Relaxed surfaces of PrOs2B2 (Fddd)

Miller indices refer to the conventional cell with roughly a = 6.6 Å, b = 9.2 Å, c = 10.1 Å. A slab's termination, or an adsorbate's site, needn't be the most stable one. Unless it was free, the lattice is the bulk crystal's, which may come from another functional.

A (111) slab with N added as an adsorbate (B8NOs8Pr4), relaxed in RPBE with the first 11 atoms held:
21
Lattice="5.6946 0 0 -1.9403 5.7467 0 0 0 23.8998" pbc="T T F"
Pr 4.338 1.191 6.607
B 2.911 3.531 7.05
Os 1.48 2.056 7.207
B 2.071 0.309 8.108
Os -1.251 4.383 8.14
Os 1.585 4.548 8.326
B 0.085 2.866 8.611
Os 0.5 1.007 9.573
B 3.018 5.027 9.785
Pr 3.366 2.132 10.134
Pr 0.515 4.291 11.265
B 0.927 1.326 11.626
Os 3.362 5.369 11.867
B 3.832 3.549 12.804
Os 2.41 1.896 13.053
Os -0.454 2.065 13.177
B 3.875 0.367 13.308
B 1.018 2.884 14.278
Os 2.492 4.35 14.37
Pr -0.301 5.411 14.89
N 3.229 4.76 15.889

A (111) slab with N added as an adsorbate (B8NOs8Pr4), relaxed in RPBE with the first 11 atoms held:
21
Lattice="5.6946 0 0 -1.9403 5.7467 0 0 0 23.8998" pbc="T T F"
Pr 4.338 1.191 6.607
B 2.911 3.531 7.05
Os 1.48 2.056 7.207
B 2.071 0.309 8.108
Os -1.251 4.383 8.14
Os 1.585 4.548 8.326
B 0.085 2.866 8.611
Os 0.5 1.007 9.573
B 3.018 5.027 9.785
Pr 3.366 2.132 10.134
Pr 0.515 4.291 11.265
B 0.85 1.384 11.649
Os 3.36 5.397 11.815
B 3.785 3.581 12.825
Os 2.292 1.902 13.11
Os -0.573 2.035 13.222
B 3.744 0.373 13.255
Os 2.375 4.403 14.222
B 0.848 2.719 14.565
Pr -0.549 5.3 14.811
N 1.172 3.668 15.583
